Relaxed structures from a DFT study of self-trapped holes (a peroxide at charge +2) in amorphous In-Zn oxide (In:Zn = 2:1)

They can include metastable forms and reference structures, such as a clean host or a free molecule. Learned potentials proposed many of the starting structures, and made any amorphous part.

A periodic cell (In48O96Zn24, charge +1, net moment 1 μB), relaxed in HSE06:
168
Lattice="13.0218 0 0 0 13.0218 0 0 0 13.0218" pbc="T T T"
O 3.633 4.805 0.19
In 0.011 7.579 0.271
O 2.651 1.125 0.376
O 2.212 7.688 0.439
O 5.094 2.042 0.567
O 10.908 8.022 0.556
O 2.473 10.961 0.672
Zn 12.796 4.664 0.789
Zn 9.896 6.318 0.811
In 6.964 2.772 0.948
O 0.329 12.835 0.922
In 5.825 5.913 1.022
Zn 7.234 8.76 0.982
Zn 3.272 9.284 0.964
In 3.218 3.006 1.106
O 10.812 4.35 1.084
O 6.446 12.266 1.089
O 0.941 3.226 1.256
O 5.218 9.382 1.311
O 10.172 0.056 1.411
In 8.449 11.776 1.405
O 7.722 6.905 1.479
O 11.618 10.384 1.462
O 0.368 6.308 1.922
In 2.337 12.63 1.862
O 8.548 9.79 2.11
In 2.403 6.773 2.374
In 12.055 12.134 2.36
O 6.172 4.306 2.473
In 10.574 8.867 2.467
O 4.485 6.636 2.609
O 7.661 1.9 2.688
O 10.414 6.533 2.813
O 2.723 8.866 2.945
O 3.02 3.937 2.969
Zn 9.386 0.923 3.076
In 10.465 4.284 3.128
In 5.846 12.581 3.107
O 3.797 0.023 3.206
In 4.888 8.761 3.307
O 1.01 11.686 3.35
O 8.017 12.324 3.464
In 8.418 6.816 3.582
O 12.385 8.668 3.692
O 1.01 1.43 3.763
In 1.194 3.493 3.793
In 4.644 4.833 3.811
In 12.603 6.589 3.874
O 5.772 10.601 3.915
O 10.427 2.39 4
O 8.65 4.806 4.042
O 6.845 8.085 4.006
O 11.135 12.873 3.972
O 12.353 4.512 4.057
In 1.181 9.793 4.08
In 7.277 3.264 4.168
In 7.912 10.137 4.237
Zn 12.213 1.409 4.34
O 1.725 6.376 4.313
O 9.571 8.672 4.332
Zn 2.341 0.071 4.644
O 5.402 3.37 5.243
O 5.833 12.889 5.285
O 4.355 8.756 5.442
O 4.764 6.082 5.467
In 11.264 8.825 5.641
O 9.1 11.265 5.63
Zn 10.956 11.898 5.625
O 8.05 2.021 5.682
Zn 7.8 12.987 5.654
O 1.321 3.959 5.828
In 2.822 7.296 5.834
Zn 4.953 1.497 5.901
O 11.638 6.733 5.856
O 1.35 8.778 5.878
O 12.327 10.564 5.884
In 4.851 10.907 5.851
O 2.762 11.455 5.907
In 6.21 7.774 5.997
O 3.047 1.192 6.122
In 10.08 2.442 6.149
O 12.303 2.209 6.172
O 6.83 9.805 6.445
In 12.577 4.812 6.526
O 7.913 6.645 6.476
O 10.815 0.465 6.764
Zn 2.095 2.638 6.939
O 10.548 4.392 6.927
Zn 9.838 6.538 6.877
In 4.812 4.717 7.022
In 1.105 10.403 7.177
O 9.963 8.741 7.319
Zn 12.772 0.912 7.54
Zn 7.335 2.598 7.522
In 8.515 10.539 7.497
Zn 2.867 12.799 7.471
O 3.14 6.226 7.626
O 5.766 1.496 7.731
O 7.979 12.701 7.652
O 0.933 12.407 7.886
O 6.573 4.388 8.046
O 4.854 11.195 8.01
O 9.18 2.29 8.143
O 3.589 3.438 8.064
O 5.653 7.608 8.07
O 0.393 5.264 8.343
O 1.097 2.142 8.546
In 7.306 6.298 8.49
O 2.433 9.425 8.641
Zn 5.822 9.516 8.561
In 9.766 0.247 8.715
In 6.2 12.681 8.786
In 9.754 4.124 8.937
O 9.431 6.195 8.877
O 12.716 10.236 8.894
O 9.871 11.071 9.044
In 2.29 4.71 9.139
In 3.643 7.604 9.104
In 10.949 9.185 9.073
Zn 4.78 2.186 9.2
O 3.56 0.076 9.263
O 11.739 0.778 9.301
O 7.152 10.693 9.303
O 12.182 7.677 9.833
In 13.008 12.174 9.838
In 3.581 10.997 9.948
Zn 2.345 1.435 9.959
In 0.874 8.95 10.13
In 12.716 2.495 10.172
O 4.659 9.084 10.206
O 11.292 4.047 10.306
O 3.967 5.464 10.282
In 12.716 5.714 10.278
O 6.199 0.983 10.46
O 8.473 3.63 10.521
O 7.313 6.888 10.498
O 1.98 7.209 10.456
O 9.068 0.243 10.695
O 1.086 4.025 10.711
Zn 9.357 7.106 10.731
O 1.614 11.016 10.716
O 3.864 2.422 10.891
O 9.807 8.997 10.878
In 8.444 10.716 10.854
Zn 7.88 1.798 10.986
O 0.871 0.868 11.062
Zn 6.065 8.211 11.33
Zn 7.599 5.153 11.404
Zn 4.645 4.089 11.597
O 4.602 11.78 11.653
O 11.907 11.751 11.669
In 4.643 0.764 12.028
In 3.178 6.482 12.024
O 9.411 5.701 12.087
O 0.021 9.283 12.146
O 11.606 2.018 12.191
In 10.107 3.639 12.192
O 7.068 9.654 12.223
In 10.413 0.24 12.31
O 12.66 5.86 12.317
In 10.974 9.879 12.483
O 6.363 4.386 12.614
O 5.069 7.146 12.573
In 0.777 11.21 12.609
O 9.371 11.288 12.589
O 8.625 2.215 12.816
In 0.569 1.642 12.995
Zn 5.625 10.852 12.998
